Relaxed structures: P-62m CaP(10-10) on Ibam SiSe2(110)

3 cells of CaP(10-10) on 4 of SiSe2(110), with [0001] along [001]; the film is strained by +2.6% and −0.7% in the plane and −0.4% along its normal. The learned potential PET-MAD placed the film on the substrate, for up to three pairs of terminations. DFT then relaxed up to 6 Å on each side of the interface, with the rest of the substrate held and the rest of the film rigid, and the same atoms of each slab alone.

The interface (72 Ca, 72 P, 64 Se and 32 Si atoms), relaxed in r2SCAN+rVV10:
240
Lattice="5.8508 0 0 0 22.7202 0 0 0 60.48" pbc="T T F"
Se 5.833 3.573 7.796
Se 2.908 9.253 7.796
Se 5.833 14.933 7.796
Se 2.908 20.613 7.796
Se 2.906 5.561 9.136
Se 5.831 11.241 9.136
Se 2.906 16.921 9.136
Se 5.831 22.601 9.136
Si 1.444 3.853 9.52
Si 4.37 3.853 9.519
Si 1.444 9.533 9.519
Si 4.37 9.533 9.52
Si 1.444 15.214 9.52
Si 4.37 15.213 9.519
Si 1.444 20.893 9.519
Si 4.37 20.893 9.52
Se 2.905 2.138 9.872
Se 5.83 7.819 9.872
Se 2.905 13.498 9.872
Se 5.83 19.179 9.872
Se 5.833 4.134 11.247
Se 2.908 9.814 11.247
Se 5.833 15.494 11.247
Se 2.908 21.174 11.247
Se 0 0.337 12.917
Se 2.925 6.017 12.917
Se 0 11.697 12.917
Se 2.925 17.378 12.917
Se 2.925 2.368 14.182
Se 0 8.048 14.182
Se 2.925 13.728 14.182
Se 0 19.408 14.182
Si 1.463 0.674 14.638
Si 4.388 0.674 14.638
Si 1.463 6.354 14.638
Si 4.388 6.354 14.638
Si 1.463 12.034 14.638
Si 4.388 12.034 14.638
Si 1.463 17.714 14.638
Si 4.388 17.714 14.638
Se 0 4.661 15.094
Se 2.925 10.341 15.094
Se 0 16.021 15.094
Se 2.925 21.701 15.094
Se 0 1.011 16.359
Se 2.925 6.691 16.359
Se 0 12.371 16.359
Se 2.925 18.051 16.359
Se 2.925 2.84 18.015
Se 0 8.52 18.015
Se 2.925 14.2 18.015
Se 0 19.88 18.015
Se 0 4.871 19.281
Se 2.925 10.551 19.281
Se 0 16.231 19.281
Se 2.925 21.911 19.281
Si 1.463 3.177 19.737
Si 4.388 3.177 19.737
Si 1.463 8.857 19.737
Si 4.388 8.857 19.737
Si 1.463 14.537 19.737
Si 4.388 14.537 19.737
Si 1.463 20.217 19.737
Si 4.388 20.217 19.737
Se 0 1.484 20.193
Se 2.925 7.164 20.193
Se 0 12.844 20.193
Se 2.925 18.524 20.193
Se 2.925 3.514 21.458
Se 0 9.194 21.458
Se 2.925 14.874 21.458
Se 0 20.554 21.458
Se 5.843 5.381 22.881
Se 2.916 10.622 22.898
Se 2.918 22.508 23.241
Se 5.845 16.454 23.768
Se 5.841 12.712 24.037
Se 2.918 7.33 24.363
Se 5.844 1.98 24.478
Si 1.452 5.599 24.642
Si 4.384 5.6 24.643
Si 1.453 11.071 24.599
Si 4.378 11.071 24.599
Se 2.919 18.768 24.6
Si 1.448 0.269 24.926
Si 4.389 0.27 24.926
Se 2.918 3.867 25.029
Se 5.841 9.4 25.27
Si 1.465 17.177 25.374
Si 4.373 17.177 25.373
Se 5.844 21.346 25.617
Se 2.915 11.801 26.213
Se 5.843 5.666 26.417
Se 2.919 15.657 26.435
Se 2.918 0.532 26.736
Se 5.844 18.04 26.985
Ca 5.844 22.703 28.515
Ca 2.919 3.061 28.641
Ca 5.844 7.713 28.586
Ca 5.845 15.368 28.616
P 1.821 13.249 28.829
P 4.018 13.249 28.828
Ca 2.919 18.029 28.802
P 1.827 20.579 28.791
P 4.011 20.579 28.791
P 1.821 5.593 28.893
P 4.016 5.593 28.893
Ca 2.919 10.705 28.935
P 1.124 1.737 30.653
P 4.714 1.737 30.653
Ca 5.844 4.462 30.825
P 1.115 9.385 30.765
P 4.724 9.385 30.765
Ca 5.845 12.124 30.843
P 1.113 16.92 30.829
P 4.726 16.919 30.829
Ca 5.845 19.618 30.853
Ca 2.919 22.17 30.873
Ca 2.919 7.091 30.976
Ca 2.92 14.673 31.002
Ca 2.919 2.923 32.775
Ca 2.919 10.521 32.846
Ca 2.919 18.117 32.841
Ca 5.844 0.435 33.135
P 1.76 5.545 33.074
P 4.079 5.545 33.073
P 1.761 13.125 33.08
P 4.078 13.125 33.08
P 1.76 20.723 33.058
P 4.079 20.723 33.058
Ca 5.844 7.981 33.183
Ca 5.845 15.564 33.22
Ca 5.845 4.21 35.043
Ca 5.845 11.784 35.043
Ca 5.845 19.357 35.043
P 1.763 1.785 35.212
P 4.075 1.781 35.212
P 1.763 9.358 35.212
P 4.075 9.354 35.212
P 1.763 16.932 35.212
P 4.075 16.928 35.212
Ca 2.918 6.728 35.397
Ca 2.918 14.302 35.397
Ca 2.918 21.875 35.397
Ca 5.844 0.716 37.409
Ca 2.918 3.237 37.407
P 1.115 5.567 37.409
P 4.721 5.563 37.408
Ca 5.844 8.29 37.409
Ca 2.918 10.81 37.407
P 1.115 13.14 37.409
P 4.721 13.136 37.408
Ca 5.844 15.863 37.409
Ca 2.918 18.384 37.407
P 1.115 20.714 37.409
P 4.721 20.71 37.408
Ca 2.917 6.729 39.419
Ca 2.917 14.302 39.419
Ca 2.917 21.876 39.419
P 1.763 1.786 39.604
P 4.075 1.782 39.604
P 1.763 9.359 39.604
P 4.075 9.355 39.604
P 1.763 16.933 39.604
P 4.075 16.929 39.604
Ca 5.843 4.209 39.775
Ca 5.843 11.783 39.775
Ca 5.843 19.356 39.775
Ca 5.845 0.424 41.623
Ca 5.845 7.997 41.623
Ca 5.845 15.57 41.623
P 1.763 5.572 41.793
P 4.075 5.568 41.793
P 1.763 13.145 41.793
P 4.075 13.141 41.793
P 1.763 20.718 41.793
P 4.075 20.715 41.793
Ca 2.918 2.942 41.977
Ca 2.918 10.515 41.977
Ca 2.918 18.088 41.977
P 1.115 1.78 43.989
P 4.721 1.776 43.989
Ca 5.844 4.503 43.989
Ca 2.918 7.024 43.987
P 4.721 9.35 43.989
P 1.115 9.354 43.989
Ca 5.844 12.076 43.989
Ca 2.918 14.597 43.987
P 1.115 16.927 43.989
P 4.721 16.923 43.989
Ca 5.844 19.65 43.989
Ca 2.918 22.17 43.987
Ca 2.917 2.942 45.999
Ca 2.917 10.516 45.999
Ca 2.917 18.089 45.999
P 1.763 5.573 46.185
P 4.075 5.569 46.184
P 1.763 13.146 46.185
P 4.075 13.142 46.184
P 1.763 20.719 46.185
P 4.075 20.715 46.184
Ca 5.843 0.423 46.355
Ca 5.843 7.996 46.355
Ca 5.843 15.569 46.355
Ca 5.845 4.21 48.204
Ca 5.845 11.784 48.204
Ca 5.845 19.357 48.204
P 1.763 1.785 48.374
P 4.075 1.781 48.373
P 1.763 9.358 48.374
P 4.075 9.354 48.373
P 1.763 16.932 48.374
P 4.075 16.928 48.373
Ca 2.918 6.745 48.529
Ca 2.918 14.318 48.529
Ca 2.918 21.892 48.529
Ca 2.917 3.28 50.504
Ca 2.917 10.853 50.504
Ca 2.917 18.427 50.504
Ca 5.844 0.76 50.581
P 1.126 5.602 50.622
P 4.71 5.599 50.62
Ca 5.844 8.333 50.581
P 1.126 13.175 50.622
P 4.71 13.173 50.62
Ca 5.844 15.907 50.581
P 1.126 20.748 50.622
P 4.71 20.746 50.62
Ca 2.917 6.938 52.429
Ca 2.917 14.512 52.429
Ca 2.917 22.085 52.429
P 1.804 1.844 52.704
P 4.027 1.846 52.706
Ca 5.842 3.901 52.717
P 1.804 9.417 52.704
P 4.027 9.42 52.706
Ca 5.842 11.475 52.717
P 1.804 16.991 52.704
P 4.027 16.993 52.706
Ca 5.842 19.048 52.717

The strained slab of P-62m CaP(10-10) alone (72 Ca and 72 P atoms), relaxed in r2SCAN+rVV10:
144
Lattice="5.8508 0 0 0 22.7202 0 0 0 38.4" pbc="T T F"
Ca 5.845 0.107 7.171
P 1.787 5.626 7.181
P 4.05 5.627 7.179
Ca 5.845 7.68 7.171
P 1.787 13.199 7.181
P 4.051 13.2 7.179
Ca 5.845 15.253 7.171
P 1.787 20.772 7.181
P 4.05 20.773 7.179
Ca 2.92 3.179 7.471
Ca 2.92 10.753 7.471
Ca 2.92 18.326 7.471
P 1.119 1.801 9.271
P 4.72 1.8 9.271
Ca 5.845 4.56 9.286
P 1.119 9.374 9.271
P 4.72 9.374 9.271
Ca 5.845 12.134 9.287
P 1.119 16.947 9.271
P 4.72 16.947 9.271
Ca 5.845 19.707 9.286
Ca 2.919 7.019 9.366
Ca 2.919 14.592 9.366
Ca 2.919 22.165 9.366
Ca 2.92 2.956 11.34
Ca 2.92 10.529 11.341
Ca 2.92 18.102 11.34
P 1.76 5.57 11.556
P 4.08 5.57 11.555
P 1.76 13.143 11.556
P 4.08 13.143 11.555
P 1.76 20.717 11.556
P 4.08 20.716 11.555
Ca 5.845 0.422 11.673
Ca 5.845 7.996 11.673
Ca 5.845 15.569 11.673
Ca 5.846 4.212 13.535
Ca 5.846 11.786 13.535
Ca 5.846 19.359 13.535
P 1.764 1.787 13.704
P 4.076 1.783 13.704
P 1.764 9.36 13.704
P 4.076 9.356 13.704
P 1.764 16.933 13.704
P 4.076 16.93 13.704
Ca 2.92 6.73 13.889
Ca 2.92 14.303 13.889
Ca 2.92 21.877 13.889
Ca 5.845 0.718 15.901
Ca 2.92 3.239 15.899
P 1.116 5.569 15.901
P 4.722 5.565 15.9
Ca 5.845 8.291 15.901
Ca 2.92 10.812 15.899
P 1.116 13.142 15.901
P 4.722 13.138 15.9
Ca 5.845 15.865 15.901
Ca 2.92 18.385 15.899
P 1.116 20.715 15.901
P 4.722 20.712 15.9
Ca 2.919 6.731 17.911
Ca 2.919 14.304 17.911
Ca 2.919 21.878 17.911
P 1.764 1.788 18.096
P 4.076 1.784 18.096
P 1.764 9.361 18.096
P 4.076 9.357 18.096
P 1.764 16.934 18.096
P 4.076 16.93 18.096
Ca 5.845 4.211 18.267
Ca 5.845 11.784 18.267
Ca 5.845 19.358 18.267
Ca 5.846 0.425 20.115
Ca 5.846 7.999 20.115
Ca 5.846 15.572 20.115
P 1.764 5.573 20.285
P 4.076 5.569 20.285
P 1.764 13.147 20.285
P 4.076 13.143 20.285
P 1.764 20.72 20.285
P 4.076 20.716 20.285
Ca 2.92 2.943 20.469
Ca 2.92 10.517 20.469
Ca 2.92 18.09 20.469
P 1.116 1.782 22.482
P 4.722 1.778 22.481
Ca 5.845 4.505 22.482
Ca 2.92 7.025 22.479
P 1.116 9.355 22.482
P 4.722 9.351 22.481
Ca 5.845 12.078 22.482
Ca 2.92 14.599 22.479
P 1.116 16.929 22.482
P 4.722 16.925 22.481
Ca 5.845 19.651 22.482
Ca 2.92 22.172 22.479
Ca 2.919 2.944 24.491
Ca 2.919 10.517 24.491
Ca 2.919 18.091 24.491
P 1.764 5.574 24.677
P 4.076 5.57 24.677
P 1.764 13.148 24.677
P 4.076 13.144 24.677
P 1.764 20.721 24.677
P 4.076 20.717 24.677
Ca 5.845 0.424 24.847
Ca 5.845 7.998 24.847
Ca 5.845 15.571 24.847
Ca 5.846 4.212 26.696
Ca 5.846 11.786 26.696
Ca 5.846 19.359 26.696
P 1.764 1.787 26.866
P 4.076 1.783 26.866
P 1.764 9.36 26.866
P 4.076 9.356 26.866
P 1.764 16.933 26.866
P 4.076 16.93 26.866
Ca 2.919 6.747 27.021
Ca 2.919 14.32 27.021
Ca 2.919 21.893 27.021
Ca 2.918 3.282 28.996
Ca 2.918 10.855 28.996
Ca 2.918 18.428 28.996
Ca 5.845 0.762 29.073
P 1.127 5.603 29.114
P 4.711 5.601 29.112
Ca 5.845 8.335 29.073
P 1.127 13.177 29.114
P 4.711 13.175 29.112
Ca 5.845 15.909 29.073
P 4.711 20.748 29.112
P 1.127 20.75 29.114
Ca 2.918 6.94 30.921
Ca 2.918 14.513 30.921
Ca 2.918 22.087 30.921
P 1.805 1.846 31.196
P 4.028 1.848 31.198
Ca 5.843 3.903 31.209
P 1.805 9.419 31.196
P 4.028 9.422 31.198
Ca 5.843 11.476 31.209
P 1.805 16.992 31.196
P 4.028 16.995 31.198
Ca 5.843 19.05 31.209
